Relaxed surfaces of Cd4GeTeS5 (Cc)

Miller indices refer to the conventional cell with roughly a = 12.6 Å, b = 7.3 Å, c = 12.6 Å, beta = 109.8°. A slab's termination, or an adsorbate's site, needn't be the most stable one. Unless it was free, the lattice is the bulk crystal's, which may come from another functional.

A (11-1) slab (16 Cd, 4 Ge, 20 S and 4 Te atoms), relaxed in r2SCAN with the first 19 atoms held:
44
Lattice="7.3713 0 0 -0.086 12.7252 0 0 0 24.3961" pbc="T T F"
Ge 0.969 7.94 10.212
Ge 4.555 1.66 10.445
Cd 1.998 11.4 10.871
S 4.497 12.211 10.863
Cd 3.106 5.087 11.035
S 2.759 8.927 11.042
S 6.646 9.184 10.952
S 0.699 5.938 11.116
S 2.674 2.557 11.168
S 6.408 2.611 11.172
Cd 6.281 8.055 13.224
Te 0.842 12.195 13.292
Cd 5.383 12.232 13.258
Te 4.53 5.855 13.358
Cd 5.931 3.428 13.599
Cd 2.322 1.874 13.739
S 4.548 9.932 14.046
S 0.969 3.987 14.263
S 4.689 1.487 14.664
Te 4.749 9.846 7.013
Te 0.601 3.696 7.113
Cd 2.154 10.151 7.75
Cd 2.29 5.708 7.79
S 0.921 7.902 7.965
S 4.552 1.662 8.213
Cd 1.961 1.744 8.514
Cd 5.654 12.019 8.465
S 0.876 12.117 8.641
S 4.459 5.861 8.971
Cd 6.615 4.498 9.456
Cd 4.755 8.36 9.453
S 0.81 8.006 14.855
Cd 2.934 6.616 15.63
Cd 1.137 10.373 15.641
Ge 4.616 10.078 16.293
Cd 6.282 0.746 16.53
Ge 0.521 3.824 16.508
S 5.784 4.371 16.661
Cd 6.768 6.753 16.662
S 2.982 11.315 16.974
S 1.046 1.793 17.102
S 4.583 7.997 17.098
S 6.461 11.047 17.081
S 1.642 5.483 17.49

A (001) slab (8 Cd, 2 Ge, 10 S and 2 Te atoms), relaxed in r2SCAN with the first 10 atoms held:
22
Lattice="7.3713 0 0 3.6642 6.3961 0 0 0 24.3211" pbc="T T F"
Ge 6.465 1.446 10.201
Cd 2.869 0.87 10.823
S 10.044 5.724 10.808
S 8.255 2.556 10.857
S 4.771 2.557 11.129
Cd 7.494 3.216 13.246
Cd 3.508 5.743 13.239
Te 6.338 5.763 13.192
S 2.622 3.477 14.014
S 6.435 1.331 14.64
Te 2.941 3.789 6.928
Cd 1.461 1.716 7.868
S 6.299 1.53 7.975
Cd 8.706 5.585 8.219
S 6.268 5.972 8.619
Cd 4.429 4.286 9.309
Cd 4.19 0.432 15.58
Ge 2.587 3.837 16.265
Cd 0.702 0.636 16.396
S 8.049 4.677 16.828
S 4.494 4.664 16.895
S 2.731 1.779 17.165
